Relaxed structures: P63/mmc Ti2AlN(0001) on P63mc CdSe(0001)A

9 cells of Ti2AlN(0001) on 4 of CdSe(0001)A, with [2-1-10] along [11-20]; the film is strained by −3.0% and −3.0% in the plane and +1.8% along its normal. The learned potential PET-MAD placed the film on the substrate, for up to three pairs of terminations. DFT then relaxed up to 6 Å on each side of the interface, with the rest of the substrate held and the rest of the film rigid, and the same atoms of each slab alone.

The interface (18 Al, 28 Cd, 18 N, 28 Se and 36 Ti atoms), relaxed in r2SCAN+rVV10:
128
Lattice="8.6569 0 0 -4.3285 7.4971 0 0 0 50.4" pbc="T T F"
Cd 6.493 3.735 7.264
Se 2.168 1.248 8.058
Se 6.497 1.343 8.293
Se -0.092 4.949 8.279
Se 4.42 4.94 8.298
Cd 2.167 6.235 8.958
Cd 0.19 2.4 9.261
Cd 4.155 2.378 9.263
Cd -2.165 6.456 9.262
Se 2.164 6.247 11.677
Se 0.008 2.495 11.881
Se 4.32 2.494 11.883
Se -2.165 6.257 11.883
Cd 2.164 1.25 12.687
Cd 6.493 1.25 12.687
Cd 0 4.998 12.687
Cd 4.329 4.998 12.687
Se 2.164 1.25 15.34
Se 6.493 1.25 15.34
Se 0 4.998 15.34
Se 4.329 4.998 15.34
Cd 0 2.499 16.212
Cd 4.329 2.499 16.212
Cd -2.164 6.248 16.212
Cd 2.164 6.248 16.212
Se 0 2.499 18.864
Se 4.329 2.499 18.864
Se -2.164 6.248 18.864
Se 2.164 6.248 18.864
Cd 2.164 1.25 19.736
Cd 6.493 1.25 19.736
Cd 0 4.998 19.736
Cd 4.329 4.998 19.736
Se 2.164 1.25 22.388
Se 6.493 1.25 22.388
Se 0 4.998 22.388
Se 4.329 4.998 22.388
Cd 0 2.499 23.26
Cd 4.329 2.499 23.26
Cd -2.164 6.248 23.26
Cd 2.164 6.248 23.26
Se 4.375 2.657 25.899
Se -2.096 6.236 25.907
Se 1.96 6.225 25.866
Se 0.025 2.474 25.956
Cd 2.277 1.263 26.53
Cd 6.464 1.227 26.837
Cd 4.192 5.213 26.791
Cd -0.062 4.916 27.005
Cd 7.923 1.114 29.269
Cd 5.157 1.179 29.281
Cd 5.051 5.904 29.268
Se 2.198 0.796 29.615
Se 3.655 3.477 29.745
Se -1.063 4.239 29.677
Se 1.781 6 29.784
Ti 2.056 2.579 31.624
Ti 0.645 0.121 31.666
Ti 3.501 0.083 31.671
Ti 6.376 0.122 31.71
Ti -0.85 2.618 31.727
Ti 4.951 2.614 31.737
Ti 0.558 5.071 31.708
Ti 3.486 5.108 31.663
Ti -2.256 5.09 31.758
N 3.489 1.766 32.849
N 3.501 6.779 32.847
N 0.607 1.772 32.873
N 6.389 1.776 32.915
N -0.85 4.257 32.948
N 2.048 4.266 32.856
N 4.936 4.279 32.891
N -2.269 6.767 32.887
N 0.617 6.752 32.881
Ti 2.052 0.938 34.058
Ti 4.927 0.931 34.074
Ti 7.828 0.929 34.073
Ti 0.624 3.425 34.068
Ti 3.488 3.437 34.06
Ti 6.367 3.431 34.111
Ti -0.828 5.943 34.096
Ti 2.057 5.938 34.065
Ti 4.919 5.945 34.07
Al 0.606 0.104 36.338
Al 3.492 0.104 36.338
Al 6.378 0.104 36.338
Al -0.837 2.603 36.338
Al 2.049 2.603 36.338
Al 4.935 2.603 36.338
Al -2.279 5.102 36.338
Al 0.606 5.102 36.338
Al 3.492 5.102 36.338
Ti 2.048 0.937 38.572
Ti 4.934 0.937 38.572
Ti 7.82 0.937 38.572
Ti 0.606 3.436 38.572
Ti 3.491 3.436 38.572
Ti 6.377 3.436 38.572
Ti -0.837 5.934 38.572
Ti 2.048 5.934 38.572
Ti 4.934 5.934 38.572
N 0.606 1.77 39.766
N 3.491 1.77 39.766
N 6.377 1.77 39.766
N -0.837 4.269 39.766
N 2.048 4.269 39.766
N 4.934 4.269 39.766
N -2.28 6.768 39.766
N 0.605 6.768 39.766
N 3.491 6.768 39.766
Ti 0.607 0.102 40.961
Ti 3.492 0.102 40.961
Ti 6.378 0.102 40.961
Ti -0.836 2.601 40.961
Ti 2.049 2.601 40.961
Ti 4.935 2.601 40.961
Ti -2.279 5.101 40.961
Ti 0.606 5.101 40.961
Ti 3.492 5.101 40.961
Al 2.049 0.933 43.211
Al 4.935 0.933 43.211
Al 7.82 0.933 43.211
Al 0.606 3.432 43.211
Al 3.492 3.432 43.211
Al 6.378 3.432 43.211
Al -0.836 5.931 43.211
Al 2.049 5.931 43.211
Al 4.935 5.931 43.211

The strained slab of P63/mmc Ti2AlN(0001) alone (18 Al, 18 N and 36 Ti atoms), relaxed in r2SCAN+rVV10:
72
Lattice="8.6569 0 0 -4.3285 7.4971 0 0 0 25.6" pbc="T T F"
Ti 0.61 0.121 7.052
Ti 3.496 0.121 7.052
Ti 6.381 0.121 7.052
Ti -0.833 2.62 7.052
Ti 2.053 2.62 7.052
Ti 4.939 2.62 7.052
Ti -2.276 5.119 7.052
Ti 0.61 5.119 7.052
Ti 3.496 5.119 7.052
N 0.619 1.782 8.223
N 3.505 1.782 8.223
N 6.391 1.782 8.223
N -0.823 4.281 8.223
N 2.062 4.281 8.223
N 4.948 4.281 8.223
N -2.266 6.779 8.223
N 0.619 6.78 8.223
N 3.505 6.779 8.223
Ti 2.067 0.946 9.413
Ti 4.952 0.946 9.413
Ti 7.838 0.946 9.413
Ti 0.624 3.445 9.413
Ti 3.509 3.445 9.413
Ti 6.395 3.445 9.413
Ti -0.819 5.944 9.413
Ti 2.067 5.944 9.413
Ti 4.952 5.944 9.413
Al 0.617 0.118 11.681
Al 3.503 0.118 11.681
Al 6.388 0.118 11.681
Al -0.826 2.617 11.681
Al 2.06 2.617 11.681
Al 4.946 2.617 11.681
Al -2.268 5.116 11.681
Al 0.617 5.116 11.681
Al 3.503 5.116 11.681
Ti 2.059 0.951 13.915
Ti 4.945 0.951 13.915
Ti 7.831 0.951 13.915
Ti 0.616 3.45 13.915
Ti 3.502 3.45 13.915
Ti 6.388 3.45 13.915
Ti -0.826 5.949 13.915
Ti 2.059 5.949 13.915
Ti 4.945 5.949 13.915
N 0.617 1.784 15.109
N 3.502 1.784 15.109
N 6.388 1.784 15.109
N -0.826 4.283 15.109
N 2.059 4.283 15.109
N 4.945 4.283 15.109
N -2.269 6.782 15.109
N 0.617 6.782 15.109
N 3.502 6.782 15.109
Ti 0.618 0.116 16.304
Ti 3.503 0.116 16.304
Ti 6.389 0.116 16.304
Ti -0.825 2.615 16.304
Ti 2.06 2.615 16.304
Ti 4.946 2.615 16.304
Ti -2.268 5.114 16.304
Ti 0.617 5.114 16.304
Ti 3.503 5.114 16.304
Al 2.06 0.947 18.553
Al 4.946 0.947 18.553
Al 7.831 0.947 18.553
Al 0.617 3.446 18.553
Al 3.503 3.446 18.553
Al 6.389 3.446 18.553
Al -0.826 5.945 18.553
Al 2.06 5.945 18.553
Al 4.946 5.945 18.553

The interface (18 Al, 28 Cd, 18 N, 28 Se and 36 Ti atoms), relaxed in r2SCAN+rVV10:
128
Lattice="8.6569 0 0 -4.3285 7.4971 0 0 0 50.4" pbc="T T F"
Se 2.164 1.189 6.889
Se -0.056 5.033 6.892
Se 4.388 5.036 6.894
Cd 0.44 2.755 7.974
Cd 3.894 2.754 7.968
Cd 2.164 5.75 7.967
Cd -2.161 6.254 7.978
Se -0.002 2.505 10.566
Se 4.327 2.504 10.564
Se -2.165 6.254 10.636
Se 2.164 6.253 10.562
Cd 6.491 1.254 11.45
Cd 2.163 1.253 11.456
Cd -0.002 5.006 11.456
Cd 4.331 5.004 11.456
Se 2.164 1.25 14.105
Se 6.493 1.25 14.105
Se 0 4.998 14.105
Se 4.329 4.998 14.105
Cd 0 2.499 14.977
Cd 4.329 2.499 14.977
Cd -2.164 6.248 14.977
Cd 2.164 6.248 14.977
Se 0 2.499 17.63
Se 4.329 2.499 17.63
Se -2.164 6.248 17.63
Se 2.164 6.248 17.63
Cd 2.164 1.25 18.501
Cd 6.493 1.25 18.501
Cd 0 4.998 18.501
Cd 4.329 4.998 18.501
Se 2.164 1.25 21.154
Se 6.493 1.25 21.154
Se 0 4.998 21.154
Se 4.329 4.998 21.154
Cd 0 2.499 22.026
Cd 4.329 2.499 22.026
Cd -2.164 6.248 22.026
Cd 2.164 6.248 22.026
Se 0 2.499 24.678
Se 4.329 2.499 24.678
Se -2.164 6.248 24.678
Se 2.164 6.248 24.678
Cd 2.205 1.234 25.508
Cd 6.451 1.236 25.495
Cd -0.002 5.041 25.524
Cd 4.326 4.989 25.666
Se 2.388 1.21 28.122
Se 6.26 1.227 28.104
Cd 0.001 2.401 28.205
Se -0.01 4.994 28.183
Se 4.309 5.095 28.333
Cd 4.332 2.629 29.458
Cd -2.063 6.191 29.459
Cd 2.032 6.208 29.457
Se -0.037 0.594 30.302
Ti 5.776 2.084 32.047
Ti 4.34 4.551 31.96
Ti 0.01 7.083 31.964
Ti 0.02 2.111 32.14
Ti 2.916 2.084 32.058
Ti -1.444 4.585 32.055
Ti 1.467 4.579 32.053
Ti -2.889 7.062 32.144
Ti 2.914 7.052 32.138
N 2.897 0.417 33.217
N 5.779 0.417 33.212
N 4.34 2.916 33.214
N -2.885 5.39 33.241
N 0.011 5.417 33.201
N 2.903 5.384 33.241
N 0.008 0.428 33.331
N -1.449 2.919 33.251
N 1.475 2.92 33.261
Ti 4.339 1.235 34.408
Ti 2.908 3.747 34.426
Ti 5.769 3.747 34.418
Ti 0.008 3.756 34.422
Ti -1.421 6.248 34.414
Ti 1.438 6.249 34.409
Ti 1.468 1.252 34.457
Ti 7.204 1.254 34.454
Ti 4.336 6.226 34.453
Al 0.012 2.078 36.7
Al 2.897 2.078 36.7
Al 5.783 2.078 36.7
Al -1.431 4.577 36.7
Al 1.454 4.577 36.7
Al 4.34 4.577 36.7
Al -2.874 7.076 36.7
Al 0.012 7.076 36.7
Al 2.897 7.076 36.7
Ti 1.455 1.244 38.934
Ti 4.34 1.244 38.934
Ti 7.226 1.244 38.934
Ti 0.012 3.744 38.934
Ti 2.897 3.744 38.934
Ti 5.783 3.744 38.934
Ti -1.431 6.243 38.934
Ti 1.454 6.243 38.934
Ti 4.34 6.243 38.934
N 0.011 0.412 40.129
N 2.897 0.412 40.129
N 5.782 0.412 40.129
N -1.432 2.911 40.129
N 1.454 2.911 40.129
N 4.339 2.911 40.129
N -2.875 5.41 40.129
N 0.011 5.41 40.129
N 2.897 5.41 40.129
Ti 0.013 2.078 41.323
Ti 2.899 2.078 41.323
Ti 5.784 2.078 41.323
Ti -1.43 4.577 41.323
Ti 1.456 4.577 41.323
Ti 4.342 4.577 41.323
Ti -2.873 7.076 41.323
Ti 0.013 7.076 41.323
Ti 2.899 7.076 41.323
Al 1.458 1.244 43.573
Al 4.344 1.244 43.573
Al 7.229 1.244 43.573
Al 0.015 3.743 43.573
Al 2.901 3.743 43.573
Al 5.787 3.743 43.573
Al -1.428 6.242 43.573
Al 1.458 6.242 43.573
Al 4.344 6.242 43.573
